Relaxed surfaces of TlTiW4V2 (I4/mmm)

Miller indices refer to the conventional cell with roughly a = 3.1 Å, c = 54.1 Å. A slab's termination, or an adsorbate's site, needn't be the most stable one. Unless it was free, the lattice is the bulk crystal's, which may come from another functional.

A (001) slab (2 Ti, 2 Tl, 4 V and 8 W atoms), relaxed in r2SCAN:
16
Lattice="3.113 0 0 0 3.113 0 0 0 39.1761" pbc="T T F"
Tl 0 0 7.514
Ti 1.557 1.557 9.582
W 0 0 11.127
V 1.557 1.557 12.62
W 0 0 14.172
W 1.557 1.557 15.741
V 0 0 17.27
W 1.557 1.557 18.799
W 0 0 20.377
V 1.557 1.557 21.906
W 0 0 23.435
W 1.557 1.557 25.004
V 0 0 26.556
W 1.557 1.557 28.049
Ti 0 0 29.594
Tl 1.557 1.557 31.663

A (112) slab (10 Ti, 10 Tl, 20 V and 40 W atoms), relaxed in r2SCAN:
80
Lattice="4.4025 0 0 0 27.5563 0 0 0 25.4688" pbc="T T F"
Tl 0 2.324 6.569
Ti 2.201 4.071 7.458
W 0 5.585 7.668
V 2.201 6.957 7.84
W 0 8.502 7.903
W 2.201 10.007 8.04
V 0 11.493 8.226
W 2.201 12.989 8.305
W 0 14.531 8.45
V 2.201 16.017 8.646
W 0 17.514 8.736
Tl 2.201 1.42 8.921
W 2.201 19.018 8.884
V 0 20.565 9.117
W 2.201 21.927 9.199
Tl 2.201 25.836 9.244
Ti 0 23.477 9.285
Ti 0 3.621 9.554
W 2.201 5.195 9.787
V 0 6.674 9.925
W 2.201 8.217 10.052
W 0 9.76 10.199
V 2.201 11.272 10.326
W 0 12.78 10.465
W 2.201 14.326 10.609
V 0 15.835 10.75
W 2.201 17.349 10.902
W 0 18.896 11.044
V 2.201 20.443 11.204
W 0 21.937 11.357
Ti 2.201 23.508 11.424
Tl 0 1.142 11.482
Tl 0 25.582 11.58
Ti 2.201 3.345 11.751
W 0 4.9 11.941
V 2.201 6.415 12.09
W 0 7.971 12.235
W 2.201 9.529 12.383
V 0 11.051 12.522
W 2.201 12.553 12.661
W 0 14.124 12.808
V 2.201 15.626 12.947
W 0 17.148 13.086
W 2.201 18.706 13.234
V 0 20.262 13.379
W 2.201 21.777 13.527
Ti 0 23.332 13.718
Tl 2.201 1.095 13.889
Ti 0 3.169 14.045
Tl 2.201 25.535 13.987
W 2.201 4.74 14.112
V 0 6.234 14.265
W 2.201 7.781 14.425
W 0 9.328 14.567
V 2.201 10.842 14.719
W 0 12.351 14.859
W 2.201 13.897 15.003
V 0 15.406 15.142
W 2.201 16.917 15.27
W 0 18.46 15.417
V 2.201 20.003 15.543
W 0 21.482 15.682
Ti 2.201 23.056 15.915
Tl 0 0.841 16.225
Ti 2.201 3.2 16.184
W 0 4.75 16.27
V 2.201 6.112 16.351
Tl 0 25.257 16.547
W 0 7.659 16.585
W 2.201 9.163 16.733
V 0 10.66 16.823
W 2.201 12.146 17.019
W 0 13.688 17.164
V 2.201 15.184 17.243
W 0 16.67 17.429
W 2.201 18.175 17.566
V 0 19.72 17.629
W 2.201 21.092 17.801
Ti 0 22.607 18.011
Tl 2.201 24.353 18.9

A (105) slab (8 Ti, 8 Tl, 16 V and 32 W atoms), relaxed in r2SCAN with the first 24 atoms held:
64
Lattice="3.113 0 0 -1.5565 28.5494 0 0 0 26.4784" pbc="T T F"
W 0 0.832 11.075
W 1.557 18.383 11.195
W 0 13.519 11.434
W 1.557 8.636 11.669
W 0 3.76 11.905
Ti 0 27.454 12.147
Tl 1.557 21.999 12.219
V 0 16.527 12.287
V 1.557 11.625 12.516
V 0 6.741 12.75
V 1.557 1.839 12.979
Tl 1.557 24.916 13.046
Ti 0 19.462 13.118
W 1.557 14.606 13.36
W 0 9.73 13.597
W 1.557 4.847 13.831
W 1.557 28.533 14.07
W 1.557 17.534 14.19
W 0 12.671 14.43
W 1.557 7.787 14.664
W 0 2.911 14.9
Ti 0 26.605 15.142
Tl 1.557 21.151 15.214
V 0 15.678 15.282
W 1.557 16.304 7.508
W 0 11.423 7.785
W 1.557 6.585 8.01
W 1.557 18.765 8.174
W 0 1.986 8.295
W 0 14.358 8.399
W 1.557 9.543 8.652
W 0 4.705 8.849
Ti 0 28.486 9.09
Tl 1.557 22.841 9.183
V 0 17.235 9.402
V 1.557 12.471 9.51
Tl 1.557 25.923 9.615
V 0 7.612 9.746
Ti 0 20.222 9.911
V 1.557 2.745 10.045
W 1.557 15.391 10.38
W 0 10.57 10.616
W 1.557 5.7 10.841
V 1.557 10.778 15.487
V 0 5.91 15.719
V 1.557 1.029 15.937
Ti 0 18.664 16.145
Tl 1.557 24.063 16.096
W 1.557 13.729 16.389
W 0 8.886 16.609
W 1.557 4.038 16.841
W 1.557 27.766 17.081
W 1.557 16.655 17.172
W 0 11.769 17.423
W 1.557 6.933 17.654
W 0 2.111 17.893
V 0 14.848 18.064
Ti 0 25.852 18.072
V 1.557 10.001 18.302
V 0 5.155 18.532
V 1.557 0.307 18.737
Tl 1.557 20.362 18.751
Ti 0 17.839 18.89
Tl 1.557 23.384 19.145

A (114) slab (10 Ti, 10 Tl, 20 V and 40 W atoms), relaxed in r2SCAN with the first 34 atoms held:
80
Lattice="4.4025 0 0 2.2012 27.8188 0 0 0 27.3012" pbc="T T F"
W 4.402 12.433 11.352
W 2.201 13.992 11.602
Tl 4.402 0.8 11.717
V 4.402 15.501 11.844
Ti 2.201 2.969 12.065
W 2.201 17.009 12.086
W 4.402 4.512 12.312
W 4.402 18.561 12.334
V 2.201 5.981 12.547
V 2.201 20.096 12.58
W 4.402 7.516 12.793
W 4.402 21.565 12.816
W 2.201 9.067 13.042
Ti 2.201 23.108 13.063
V 4.402 10.576 13.284
Tl 4.402 25.277 13.411
W 2.201 12.085 13.526
W 4.402 13.644 13.776
Tl 2.201 0.452 13.891
V 2.201 15.153 14.017
Ti 4.402 2.62 14.238
W 4.402 16.661 14.259
W 2.201 4.163 14.485
W 2.201 18.212 14.508
V 4.402 5.632 14.721
V 4.402 19.748 14.754
W 2.201 7.168 14.967
W 2.201 21.217 14.989
W 4.402 8.719 15.216
Ti 4.402 22.76 15.237
V 2.201 10.228 15.457
Tl 2.201 24.928 15.584
W 4.402 11.737 15.699
W 2.201 13.295 15.949
Tl 4.402 2.231 6.871
Ti 2.201 4.078 7.654
W 4.402 5.509 8.064
V 2.201 6.856 8.334
W 4.402 8.386 8.499
W 2.201 9.868 8.747
V 4.402 11.331 9.031
W 2.201 12.823 9.217
Tl 2.201 1.591 9.29
W 4.402 14.35 9.472
Ti 4.402 3.432 9.847
V 2.201 15.823 9.76
W 4.402 17.323 9.948
W 2.201 4.933 10.15
W 2.201 18.821 10.189
V 4.402 6.404 10.397
V 4.402 20.36 10.508
W 2.201 7.931 10.631
W 2.201 21.719 10.692
W 4.402 9.455 10.883
Ti 4.402 23.289 10.917
V 2.201 10.957 11.116
Tl 2.201 25.578 11.056
Tl 4.402 0.151 16.245
V 4.402 14.772 16.186
Ti 2.201 2.439 16.384
W 2.201 16.274 16.418
W 4.402 4.009 16.609
W 4.402 17.798 16.67
V 2.201 5.369 16.793
V 2.201 19.325 16.905
W 4.402 6.908 17.112
W 4.402 20.796 17.151
W 2.201 8.405 17.354
V 4.402 9.905 17.541
Ti 2.201 22.297 17.455
W 2.201 11.379 17.829
Tl 4.402 24.138 18.011
W 4.402 12.906 18.084
V 2.201 14.397 18.27
W 4.402 15.861 18.554
W 2.201 17.343 18.802
V 4.402 18.872 18.967
W 2.201 20.22 19.237
Ti 4.402 21.651 19.647
Tl 2.201 23.497 20.43

A (110) slab (10 Ti, 10 Tl, 20 V and 40 W atoms), relaxed in r2SCAN:
80
Lattice="4.4025 0 0 -2.2012 27.4682 0 0 0 23.545" pbc="T T F"
Tl 0 1.618 7.07
Tl 2.201 25.85 7.07
Ti 2.201 3.956 7.383
W 0 5.519 7.446
W 0 8.446 7.412
W 2.201 9.958 7.407
W 2.201 12.958 7.398
W 0 14.51 7.398
W 0 17.51 7.407
W 2.201 19.022 7.412
W 2.201 21.949 7.446
Ti 0 23.513 7.383
V 2.201 6.885 7.495
V 0 11.458 7.457
V 2.201 16.01 7.457
V 0 20.583 7.495
Tl 2.201 1.594 9.399
Tl 0 25.874 9.399
Ti 0 3.742 9.496
Ti 2.201 23.726 9.496
W 2.201 5.312 9.59
V 0 6.809 9.586
W 2.201 8.364 9.574
W 0 9.918 9.578
V 2.201 11.439 9.567
W 0 12.958 9.567
W 2.201 14.511 9.567
V 0 16.029 9.567
W 2.201 17.55 9.578
W 0 19.104 9.574
V 2.201 20.66 9.586
W 0 22.156 9.59
Tl 0 1.508 11.772
Ti 2.201 3.702 11.772
W 0 5.255 11.772
V 2.201 6.772 11.772
W 0 8.337 11.772
W 2.201 9.902 11.772
V 0 11.433 11.772
W 2.201 12.944 11.772
W 0 14.524 11.772
V 2.201 16.035 11.772
W 0 17.566 11.772
W 2.201 19.131 11.772
V 0 20.696 11.772
W 2.201 22.213 11.772
Ti 0 23.766 11.772
Tl 2.201 25.961 11.772
Ti 0 3.742 14.049
W 2.201 5.312 13.955
V 0 6.809 13.959
W 2.201 8.364 13.971
W 0 9.918 13.967
V 2.201 11.439 13.978
W 0 12.958 13.978
W 2.201 14.511 13.978
V 0 16.029 13.978
W 2.201 17.55 13.967
W 0 19.104 13.971
V 2.201 20.66 13.959
W 0 22.156 13.955
Ti 2.201 23.726 14.049
Tl 2.201 1.594 14.146
Tl 0 25.874 14.146
V 2.201 6.885 16.05
V 0 20.583 16.05
W 0 5.519 16.099
W 0 8.446 16.133
W 2.201 9.958 16.138
V 0 11.458 16.088
W 2.201 12.958 16.147
W 0 14.51 16.147
V 2.201 16.01 16.088
W 0 17.51 16.138
W 2.201 19.022 16.133
W 2.201 21.949 16.099
Ti 2.201 3.956 16.162
Ti 0 23.513 16.162
Tl 0 1.618 16.475
Tl 2.201 25.85 16.475

A (118) slab (10 Ti, 10 Tl, 20 V and 40 W atoms), relaxed in r2SCAN with the first 48 atoms held:
80
Lattice="4.4025 0 0 2.2012 28.8449 0 0 0 29.9135" pbc="T T F"
V 2.201 15.286 11.807
W 4.402 8.745 12.022
Ti 2.201 2.191 12.233
W 4.402 16.74 12.273
V 2.201 10.2 12.488
W 4.402 3.679 12.71
Tl 4.402 25.385 12.733
W 2.201 18.236 12.753
W 4.402 11.655 12.955
V 2.201 5.096 13.164
V 4.402 19.717 13.228
W 2.201 13.158 13.437
W 4.402 6.577 13.639
W 2.201 21.134 13.682
Tl 4.402 28.273 13.659
V 4.402 14.614 13.903
W 2.201 8.073 14.118
Ti 4.402 22.622 14.159
Ti 4.402 1.519 14.329
W 2.201 16.068 14.37
V 4.402 9.528 14.585
W 2.201 3.007 14.806
W 4.402 17.564 14.849
Tl 2.201 24.713 14.829
W 2.201 10.983 15.051
V 4.402 4.424 15.26
V 2.201 19.045 15.324
W 4.402 12.486 15.533
W 2.201 5.905 15.735
W 4.402 20.462 15.778
Tl 2.201 27.601 15.755
V 2.201 13.942 15.999
W 4.402 7.401 16.214
Ti 2.201 21.95 16.255
Ti 2.201 0.847 16.425
W 4.402 15.396 16.466
V 2.201 8.856 16.681
W 4.402 2.335 16.902
W 2.201 16.892 16.945
Tl 4.402 24.042 16.925
W 4.402 10.311 17.147
V 2.201 3.752 17.356
V 4.402 18.373 17.42
W 2.201 11.814 17.629
W 4.402 5.233 17.831
W 2.201 19.79 17.874
V 4.402 13.27 18.096
W 2.201 6.729 18.311
Tl 4.402 2.297 6.878
Ti 2.201 3.979 8.002
W 4.402 5.315 8.636
V 2.201 6.6 9.119
Tl 2.201 1.291 9.233
W 4.402 8.084 9.509
W 2.201 9.51 9.989
Ti 4.402 3.019 10.051
V 4.402 10.914 10.499
W 2.201 4.421 10.619
W 2.201 12.367 10.906
V 4.402 5.83 11.088
W 4.402 13.841 11.385
Tl 4.402 0.364 11.478
W 2.201 7.297 11.554
Ti 4.402 21.242 18.356
W 2.201 14.692 18.547
V 4.402 8.2 18.686
W 4.402 16.159 19.026
Tl 2.201 23.047 19.148
W 2.201 9.619 19.192
V 2.201 17.627 19.491
W 4.402 11.094 19.673
W 4.402 19.045 19.97
V 2.201 12.541 20.085
W 4.402 13.942 20.592
Ti 2.201 20.442 20.581
W 2.201 15.36 21.063
Tl 4.402 22.236 21.448
V 4.402 16.848 21.456
W 2.201 18.117 21.933
Ti 4.402 19.478 22.53

A (116) slab (10 Ti, 10 Tl, 20 V and 40 W atoms), relaxed in r2SCAN with the first 44 atoms held:
80
Lattice="4.4025 0 0 0 28.2509 0 0 0 29.0131" pbc="T T F"
Tl 0 0.445 11.651
V 2.201 10.586 11.825
V 0 20.132 11.856
Ti 2.201 2.58 12.164
W 0 12.072 12.182
W 2.201 21.579 12.203
W 0 4.1 12.529
W 2.201 13.607 12.551
Ti 0 23.098 12.569
V 2.201 5.546 12.877
V 0 15.092 12.908
Tl 2.201 25.233 13.082
W 0 7.058 13.24
W 2.201 16.578 13.265
W 2.201 8.586 13.608
W 0 18.105 13.632
Tl 2.201 28.181 13.791
V 0 10.071 13.965
V 2.201 19.617 13.996
Ti 0 2.066 14.304
W 2.201 11.557 14.322
W 0 21.064 14.344
W 2.201 3.585 14.669
W 0 13.092 14.691
Ti 2.201 22.583 14.709
V 0 5.032 15.017
V 2.201 14.578 15.048
Tl 0 24.719 15.222
W 2.201 6.544 15.381
W 0 16.063 15.405
W 0 8.071 15.748
W 2.201 17.591 15.773
Tl 0 27.667 15.931
V 2.201 9.557 16.105
V 0 19.103 16.136
Ti 2.201 1.551 16.444
W 0 11.043 16.462
W 2.201 20.549 16.484
W 0 3.07 16.81
W 2.201 12.577 16.831
Ti 0 22.069 16.849
V 2.201 4.517 17.157
V 0 14.063 17.189
Tl 2.201 24.204 17.363
Tl 0 2.262 6.885
Ti 2.201 4.018 7.841
W 0 5.405 8.368
V 2.201 6.73 8.74
W 0 8.243 9.026
Tl 2.201 1.409 9.269
W 2.201 9.705 9.385
V 0 11.148 9.788
Ti 0 3.193 9.979
W 2.201 12.627 10.092
W 2.201 4.671 10.402
W 0 14.139 10.465
V 0 6.122 10.762
V 2.201 15.597 10.865
W 2.201 7.625 11.114
W 0 17.106 11.167
W 0 9.128 11.481
W 2.201 18.592 11.529
W 0 6.057 17.484
W 2.201 15.521 17.533
W 2.201 7.543 17.846
W 0 17.024 17.899
V 0 9.052 18.148
V 2.201 18.527 18.251
W 2.201 10.51 18.548
W 0 19.978 18.611
W 0 12.022 18.921
Ti 2.201 21.456 19.034
V 2.201 13.501 19.225
W 0 14.945 19.628
Tl 0 23.24 19.744
W 2.201 16.406 19.987
V 0 17.919 20.273
W 2.201 19.244 20.645
Ti 0 20.631 21.172
Tl 2.201 22.387 22.128

A (107) slab (8 Ti, 8 Tl, 16 V and 32 W atoms), relaxed in r2SCAN with the first 25 atoms held:
64
Lattice="3.113 0 0 -1.5565 29.5502 0 0 0 26.0457" pbc="T T F"
W 0 11.204 10.878
W 1.557 16.079 11.137
Ti 0 28.984 11.232
Ti 0 20.934 11.388
W 0 4.288 11.484
W 1.557 9.163 11.743
Tl 1.557 26.368 11.869
W 0 14.045 12.005
W 1.557 18.908 12.259
V 1.557 2.269 12.357
V 0 7.169 12.626
V 1.557 12.051 12.888
V 0 16.951 13.157
W 0 0.312 13.255
W 1.557 5.175 13.51
Tl 1.557 22.402 13.645
W 0 10.057 13.772
W 1.557 14.932 14.031
Ti 0 27.836 14.126
Ti 0 19.786 14.282
W 0 3.141 14.377
W 1.557 8.015 14.636
Tl 1.557 25.22 14.763
W 0 12.897 14.898
W 1.557 17.76 15.153
V 0 19.03 7.611
W 0 2.86 7.713
Tl 1.557 24.581 7.732
W 1.557 7.482 7.896
W 0 12.308 8.16
Ti 1.557 0.718 8.34
W 1.557 17.133 8.276
Tl 1.557 27.614 8.383
W 0 5.524 8.536
Ti 0 21.969 8.556
W 1.557 10.36 8.822
W 0 15.165 9.098
W 1.557 19.951 9.347
V 1.557 3.462 9.519
V 0 8.331 9.729
V 1.557 13.186 9.997
V 0 18.027 10.298
W 0 1.465 10.359
W 1.557 6.322 10.621
Tl 1.557 23.55 10.685
V 1.557 1.166 15.218
V 0 6.044 15.5
V 1.557 10.933 15.761
V 0 15.77 15.955
W 1.557 28.798 16.176
W 1.557 4.069 16.423
W 0 8.93 16.673
Ti 0 26.783 16.928
W 1.557 13.775 16.98
Tl 1.557 21.103 16.95
Ti 0 18.468 17.21
W 0 2.046 17.275
W 1.557 6.868 17.53
Tl 1.557 24.143 17.708
W 0 11.723 17.778
W 1.557 16.287 17.801
V 1.557 0.168 17.934
V 0 5.011 18.218
V 1.557 9.875 18.456

A (105) slab (8 Ti, 8 Tl, 16 V and 32 W atoms), relaxed in r2SCAN with the first 34 atoms held:
64
Lattice="3.113 0 0 -1.5565 28.5494 0 0 0 29.835" pbc="T T F"
V 1.557 15.019 11.805
V 0 10.136 12.039
V 1.557 5.234 12.268
Tl 1.557 28.311 12.336
Ti 0 22.856 12.408
W 1.557 18.001 12.65
W 0 13.125 12.886
W 1.557 8.241 13.12
W 0 3.378 13.36
W 1.557 20.929 13.48
W 0 16.065 13.719
W 1.557 11.182 13.954
W 0 6.306 14.19
Ti 1.557 1.45 14.432
Tl 1.557 24.545 14.504
V 0 19.073 14.572
V 1.557 14.171 14.8
V 0 9.287 15.035
V 1.557 4.385 15.263
Tl 1.557 27.462 15.331
Ti 0 22.008 15.403
W 1.557 17.152 15.645
W 0 12.276 15.881
W 1.557 7.393 16.116
W 0 2.529 16.355
W 1.557 20.08 16.475
W 0 15.216 16.715
W 1.557 10.333 16.949
W 0 5.457 17.185
Ti 1.557 0.602 17.427
Tl 1.557 23.696 17.499
V 0 18.224 17.567
V 1.557 13.322 17.796
V 0 8.438 18.03
W 0 5.571 7.514
Ti 1.557 3.483 8.2
W 0 7.925 8.243
Tl 0 1.172 9.119
V 0 10.95 9.248
V 1.557 6.16 9.428
W 0 14.245 9.99
W 1.557 9.127 10.11
W 0 4.248 10.315
W 0 16.69 10.71
W 1.557 12.08 10.923
W 0 7.191 11.237
Tl 1.557 25.348 11.44
Ti 1.557 2.305 11.473
V 0 19.874 11.824
V 1.557 3.584 18.011
Ti 0 21.153 18.362
Tl 1.557 26.659 18.395
W 1.557 16.267 18.598
W 0 11.378 18.912
W 1.557 6.768 19.125
W 1.557 19.209 19.52
W 0 14.331 19.725
W 1.557 9.213 19.845
V 0 17.298 20.407
V 1.557 12.508 20.587
Tl 1.557 22.286 20.716
W 1.557 15.533 21.592
Ti 0 19.975 21.635
W 1.557 17.887 22.321

A (103) slab (8 Ti, 8 Tl, 16 V and 32 W atoms), relaxed in r2SCAN with the first 28 atoms held:
64
Lattice="3.113 0 0 -1.5565 27.8623 0 0 0 28.317" pbc="T T F"
Ti 1.557 2.877 11.712
W 1.557 21.619 11.74
W 0 13.796 11.989
V 1.557 5.884 12.223
Tl 1.557 25.324 12.37
W 0 16.809 12.501
W 1.557 8.966 12.747
Tl 0 0.451 12.878
V 0 19.891 13.025
W 1.557 11.979 13.259
W 0 4.157 13.508
Ti 0 22.898 13.536
V 1.557 15.042 13.78
W 0 7.157 14.018
W 1.557 18.097 14.299
V 0 10.212 14.537
Ti 1.557 2.356 14.781
W 1.557 21.097 14.809
W 0 13.275 15.058
V 1.557 5.363 15.292
Tl 1.557 24.802 15.439
W 0 16.287 15.57
W 1.557 8.445 15.816
Tl 1.557 27.792 15.947
V 0 19.369 16.094
W 1.557 11.457 16.328
W 0 3.635 16.577
Ti 0 22.376 16.605
W 0 5.617 7.522
W 0 8.065 7.925
Ti 1.557 3.577 8.569
V 0 11.23 8.594
W 0 14.584 9.022
Tl 0 1.052 9.252
V 1.557 6.47 9.301
Tl 1.557 25.821 9.27
W 0 17.066 9.456
W 1.557 9.514 9.644
W 1.557 12.544 10.143
V 0 20.382 10.193
W 0 4.689 10.435
Ti 0 23.425 10.537
V 1.557 15.546 10.797
W 0 7.725 10.986
W 1.557 18.592 11.18
V 0 10.758 11.457
V 1.557 14.496 16.86
W 0 6.662 17.137
W 1.557 17.528 17.331
V 0 9.707 17.52
Ti 1.557 1.828 17.78
W 1.557 20.565 17.882
V 1.557 4.871 18.124
W 0 12.71 18.174
W 0 15.739 18.673
W 1.557 8.188 18.861
V 0 18.783 19.016
Tl 1.557 27.295 19.047
Tl 1.557 24.202 19.065
W 1.557 10.67 19.295
V 1.557 14.024 19.723
Ti 0 21.677 19.748
W 1.557 17.189 20.392
W 1.557 19.636 20.795
